Relaxed structures from a DFT study of AlMe3 adsorbed on TiN(111), with a full layer of O in the places of the next N

They can include metastable forms and reference structures, such as a clean host or a free molecule. Learned potentials proposed many of the starting structures, and made any amorphous part.

A slab (N36O24Ti48), relaxed in vdW-DF2 with the first 48 atoms held:
108
Lattice="10.6041 0 0 -5.3021 9.1834 0 0 0 30.744" pbc="T T F"
O 1.768 0 5.124
O 7.069 0 5.124
O -0.883 1.531 5.124
O 4.418 1.531 5.124
O 1.768 3.061 5.124
O 7.069 3.061 5.124
O -0.883 4.592 5.124
O 4.418 4.592 5.124
O -3.535 6.122 5.124
O 1.768 6.122 5.124
O -0.883 7.653 5.124
O 4.418 7.653 5.124
Ti 3.534 0 6.098
Ti 8.837 0 6.098
Ti 0.883 1.531 6.098
Ti 6.186 1.531 6.098
Ti -1.768 3.061 6.098
Ti 3.534 3.061 6.098
Ti 0.883 4.592 6.098
Ti 6.186 4.592 6.098
Ti -1.768 6.122 6.098
Ti 3.534 6.122 6.098
Ti -4.418 7.653 6.098
Ti 0.883 7.653 6.098
N 0 0 7.348
N 5.302 0 7.348
N 2.651 1.531 7.348
N 7.953 1.531 7.348
N 0 3.061 7.348
N 5.302 3.061 7.348
N -2.651 4.592 7.348
N 2.651 4.592 7.348
N 0 6.122 7.348
N 5.302 6.122 7.348
N -2.651 7.653 7.348
N 2.651 7.653 7.348
Ti 1.768 0 8.597
Ti 7.069 0 8.597
Ti -0.883 1.531 8.597
Ti 4.418 1.531 8.597
Ti 1.768 3.061 8.597
Ti 7.069 3.061 8.597
Ti -0.883 4.592 8.597
Ti 4.418 4.592 8.597
Ti -3.535 6.122 8.597
Ti 1.768 6.122 8.597
Ti -0.883 7.653 8.597
Ti 4.418 7.653 8.597
N 8.844 0.013 9.827
N 0.884 4.593 9.836
N 6.173 4.593 9.828
N -1.76 9.174 9.828
N 0.884 1.536 9.851
N 6.186 1.532 9.858
N -1.763 3.064 9.851
N 3.532 3.066 9.85
N -1.763 6.122 9.85
N 3.531 6.12 9.851
N 0.883 7.649 9.851
N -4.417 7.654 9.858
Ti 10.583 0.027 11.091
Ti 2.678 1.484 11.056
Ti 7.986 1.526 11.091
Ti 5.294 3.095 11.096
Ti 7.898 4.593 11.056
Ti 0.036 6.067 11.15
Ti 5.292 6.094 11.09
Ti -2.618 7.663 11.096
Ti 2.682 7.705 11.056
Ti -0.02 9.161 11.09
Ti 0.036 3.124 11.154
Ti 2.584 4.595 11.15
N 1.781 0.001 12.348
N 7.084 0.003 12.346
N 1.796 3.017 12.306
N 7.063 3.073 12.348
N -0.936 4.595 12.306
N 4.425 4.594 12.349
N 1.795 6.171 12.306
N -0.885 7.66 12.349
N 4.413 7.667 12.346
N 4.414 1.519 12.351
N 9.719 1.529 12.35
N 7.062 6.113 12.351
Ti 0.898 1.583 13.526
Ti -1.729 3.1 13.526
Ti 3.49 3.084 13.526
Ti -1.726 6.095 13.527
Ti 3.49 6.114 13.525
Ti 0.898 7.61 13.525
Ti 6.189 1.545 13.619
Ti -4.407 7.663 13.618
Ti 3.538 0.023 13.791
Ti 6.204 4.606 13.79
Ti 3.531 9.178 13.792
O 5.291 0.015 14.557
O 2.656 1.524 14.579
O 7.949 1.511 14.558
O 5.322 3.071 14.555
O 7.945 4.593 14.579
O 5.32 6.12 14.556
O -2.653 7.676 14.555
O 2.658 7.665 14.577
O 5.287 9.17 14.557
O -0.015 3.035 14.729
O 2.688 4.595 14.731
O -0.016 6.156 14.73
Ti 0.886 4.596 15.143
